Relaxed surfaces of ZnSeSrO (P63mc)

Miller indices refer to the conventional cell with roughly a = 4.0 Å, c = 11.8 Å. A slab's termination, or an adsorbate's site, needn't be the most stable one. Unless it was free, the lattice is the bulk crystal's, which may come from another functional.

A (10-10) slab (6 O, 6 Se, 6 Sr and 6 Zn atoms), relaxed in r2SCAN:
24
Lattice="4.0204 0 0 0 11.8056 0 0 0 25.8452" pbc="T T F"
O 0 9.938 8.11
Zn 0 11.719 8.351
Se 2.01 1.212 8.812
Sr 2.01 8.952 8.82
Se 0 6.618 9.975
Sr 0 3.403 10.245
Zn 2.01 0.008 11.093
O 2.01 9.925 11.057
Zn 2.01 5.904 11.253
O 2.01 3.989 11.363
Sr 0 9.164 12.165
Se 0 0.935 12.274
Se 2.01 6.838 13.571
Sr 2.01 3.261 13.681
O 0 9.892 14.482
Zn 0 0.001 14.593
O 0 4.022 14.788
Zn 0 5.911 14.752
Sr 2.01 9.306 15.6
Se 2.01 0.715 15.871
Sr 0 3.049 17.026
Se 0 7.115 17.034
Zn 2.01 5.816 17.494
O 2.01 4.035 17.735

A (10-13) slab (8 O, 8 Se, 8 Sr and 8 Zn atoms), relaxed in r2SCAN with the first 10 atoms held:
32
Lattice="4.0204 0 0 2.0102 15.7631 0 0 0 25.8041" pbc="T T F"
Zn 4.02 8.826 11.585
O 2.01 14.14 11.638
Se 2.01 1.258 12.638
O 2.01 5.105 12.942
Sr 2.01 12.081 12.915
Zn 2.01 15.554 12.889
Se 2.01 8.755 13.073
Sr 4.02 3.814 13.35
Zn 2.01 6.518 14.193
O 4.02 11.833 14.245
O 2.01 9.779 7.837
Se 2.01 13.616 7.868
Sr 4.02 0.778 8.068
Sr 4.02 8.829 8.293
Zn 2.01 11.416 8.734
O 2.01 0.768 9.182
Se 4.02 3.658 9.944
O 4.02 7.398 10.296
Sr 4.02 14.235 10.26
Zn 2.01 2.275 10.352
Se 4.02 11.058 10.49
Sr 2.01 6.142 10.763
Se 2.01 14.726 15.188
Sr 4.02 9.819 15.629
Zn 4.02 13.16 15.582
Sr 2.01 1.164 15.778
O 4.02 2.646 15.813
Se 4.02 6.481 15.766
Zn 4.02 4.327 16.419
O 2.01 10.156 16.731
Zn 2.01 11.723 17.662
Se 4.02 13.026 18.001

A (11-23) slab (12 O, 12 Se, 12 Sr and 12 Zn atoms), relaxed in r2SCAN with the first 20 atoms held:
48
Lattice="6.9635 0 0 3.4817 13.2567 0 0 0 26.4211" pbc="T T F"
Se 5.803 10.411 11.09
Sr 2.321 6.365 11.28
Zn 3.482 2.494 11.561
O 6.963 6.984 11.597
Se 1.161 3.325 11.985
Sr 8.124 12.536 12.175
Zn 6.963 8.665 12.456
O 3.482 13.155 12.492
Se 9.285 9.496 12.88
Sr 5.803 5.45 13.07
Zn 6.963 1.58 13.351
O 3.482 6.07 13.387
Se 4.642 2.411 13.775
Sr 4.642 11.621 13.966
Zn 3.482 7.751 14.246
O 6.963 12.241 14.282
Se 5.803 8.582 14.67
Sr 2.321 4.536 14.861
Zn 3.482 0.665 15.141
O 6.963 5.155 15.177
Sr 2.183 7.886 7.781
Se 8.091 5.223 8.331
O 7.084 8.682 8.252
Sr 4.722 1.444 8.768
O 6.904 1.705 9.084
Se 9.345 11.422 9.179
Zn 7.348 10.169 9.261
Sr 5.824 7.067 9.483
Zn 7.068 3.51 9.606
O 3.479 7.915 9.736
Se 4.65 4.197 10.228
Sr 1.135 0.256 10.417
Zn 3.477 9.629 10.514
O 3.498 0.795 10.679
Sr 8.065 10.485 15.601
Se 1.168 1.458 15.657
Zn 6.912 6.793 16.143
O 3.354 11.293 16.146
Se 2.274 7.703 16.461
Zn 10.139 13.077 16.561
Sr 5.856 3.743 16.686
O 3.687 4.418 16.735
Zn 3.855 6.112 17.38
Sr 4.599 9.562 17.386
Se 4.755 0.94 17.548
O 6.558 10.748 17.566
Zn 7.043 12.371 17.925
Se 5.878 6.8 18.344

A (0001) slab (2 O, 2 Se, 2 Sr and 2 Zn atoms), relaxed in r2SCAN with the first 4 atoms held:
8
Lattice="4.0204 0 0 -2.0102 3.4817 0 0 0 24.8195" pbc="T T F"
Zn 0 0 10.284
Se 2.01 1.161 11.217
Sr 0 2.321 13.603
O 0 0 14.299
Sr 2.01 1.161 7.851
O 0 0 8.343
Zn 0 0 16.234
Se 0 2.321 17.077

A (10-11) slab (8 O, 8 Se, 8 Sr and 8 Zn atoms), relaxed in r2SCAN with the first 14 atoms held:
32
Lattice="4.0204 0 0 2.0102 12.3084 0 0 0 27.6224" pbc="T T F"
Sr 2.01 1.522 11.399
Zn 2.01 10.318 11.574
Sr 4.02 7.512 11.956
Se 2.01 4.895 12.394
O 4.02 1.861 12.709
Se 4.02 10.885 12.951
Zn 4.02 3.671 13.243
O 4.02 7.522 14.379
Sr 4.02 0.537 14.739
Zn 4.02 9.333 14.913
Sr 2.01 6.527 15.295
Se 4.02 3.91 15.734
O 2.01 0.876 16.049
Se 2.01 9.9 16.29
O 4.02 9.302 7.967
Sr 4.02 2.725 8.253
Sr 2.01 8.214 8.556
Zn 4.02 10.937 8.696
Se 4.02 5.708 8.848
O 2.01 2.859 9.358
Se 2.01 12.073 9.425
Zn 2.01 4.732 9.969
O 2.01 8.539 10.949
Zn 2.01 2.65 16.658
O 2.01 6.57 17.633
Sr 4.02 11.64 18.19
Zn 2.01 8.376 18.365
Sr 4.02 5.817 18.635
O 4.02 0.204 18.974
Se 2.01 3.304 19.112
Zn 4.02 1.959 19.271
Se 4.02 8.759 19.671

A (11-22) slab (12 O, 12 Se, 12 Sr and 12 Zn atoms), relaxed in r2SCAN with the first 16 atoms held:
48
Lattice="6.9635 0 0 0 12.4714 0 0 0 26.048" pbc="T T F"
Sr 1.161 1.178 11.506
Sr 2.321 7.413 11.506
O 3.482 1.836 11.73
O 0 8.072 11.73
Zn 3.482 3.623 12.339
Zn 0 9.859 12.339
Se 1.161 4.507 12.639
Se 2.321 10.742 12.639
Sr 4.642 0.53 13.409
Sr 5.803 6.765 13.409
O 0 1.188 13.633
O 3.482 7.424 13.633
Zn 0 2.975 14.241
Zn 3.482 9.211 14.241
Se 4.642 3.859 14.542
Se 5.803 10.094 14.542
Sr 1.257 2.438 7.773
Sr 2.225 8.674 7.773
O 3.395 3.016 8.119
O 0.087 9.252 8.119
Se 1.13 5.744 8.505
Se 2.352 11.98 8.505
Zn 3.222 4.679 8.9
Zn 0.26 10.915 8.9
Sr 4.661 1.795 9.696
O 0.045 2.492 9.727
Sr 5.784 8.031 9.696
O 3.437 8.728 9.727
Zn 0.113 4.277 10.435
Zn 3.369 10.513 10.435
Se 4.718 5.184 10.656
Se 5.727 11.42 10.656
Sr 2.29 6.134 15.37
Sr 1.192 12.369 15.37
O 3.533 0.553 15.536
O 6.913 6.789 15.536
Zn 3.509 2.296 16.307
Zn 6.937 8.532 16.307
Se 1.191 3.316 16.354
Se 2.291 9.551 16.354
O 6.744 0.133 17.134
O 3.701 6.368 17.134
Sr 5.782 5.502 17.331
Sr 4.663 11.738 17.331
Zn 6.534 1.905 17.517
Zn 3.912 8.14 17.517
Se 4.548 2.709 18.428
Se 5.897 8.945 18.428

A (20-21) slab (12 O, 12 Se, 12 Sr and 12 Zn atoms), relaxed in r2SCAN with the first 22 atoms held:
48
Lattice="4.0204 0 0 2.0102 23.8666 0 0 0 26.87" pbc="T T F"
O 2.01 9.282 11.145
Se 4.02 18.082 11.269
Zn 2.01 11.15 11.42
O 2.01 15.122 12.006
Sr 4.02 8.425 12.191
Zn 2.01 16.99 12.281
Sr 2.01 2.416 12.478
Se 4.02 11.904 12.704
O 2.01 20.962 12.867
Se 2.01 5.895 12.991
Zn 2.01 22.83 13.142
O 4.02 2.935 13.728
Sr 4.02 20.104 13.913
Zn 4.02 4.803 14.003
Sr 2.01 14.095 14.2
Se 4.02 23.583 14.426
O 4.02 8.775 14.589
Se 2.01 17.574 14.713
Zn 4.02 10.642 14.864
O 4.02 14.614 15.45
Sr 2.01 7.917 15.636
Zn 4.02 16.482 15.726
O 4.02 9.781 8.11
Zn 4.02 11.511 8.604
Sr 2.01 8.77 8.766
Sr 4.02 3.207 9.213
Se 2.01 12.679 9.28
Se 4.02 6.274 9.377
O 4.02 21.371 9.752
Zn 4.02 23.094 10.205
O 2.01 3.516 10.266
Sr 2.01 20.358 10.504
Zn 2.01 5.446 10.583
Se 4.02 0.472 10.723
Sr 4.02 14.73 10.859
Sr 4.02 1.598 16.087
Se 2.01 11.181 16.181
O 4.02 20.398 16.252
Se 4.02 5.654 16.451
O 2.01 2.569 16.765
Zn 2.01 4.338 16.779
Zn 4.02 22.274 16.756
Sr 2.01 19.752 17.312
Sr 4.02 13.344 17.556
Se 2.01 22.857 17.936
Se 4.02 17.285 18.174
O 2.01 14.165 18.432
Zn 2.01 15.961 18.483
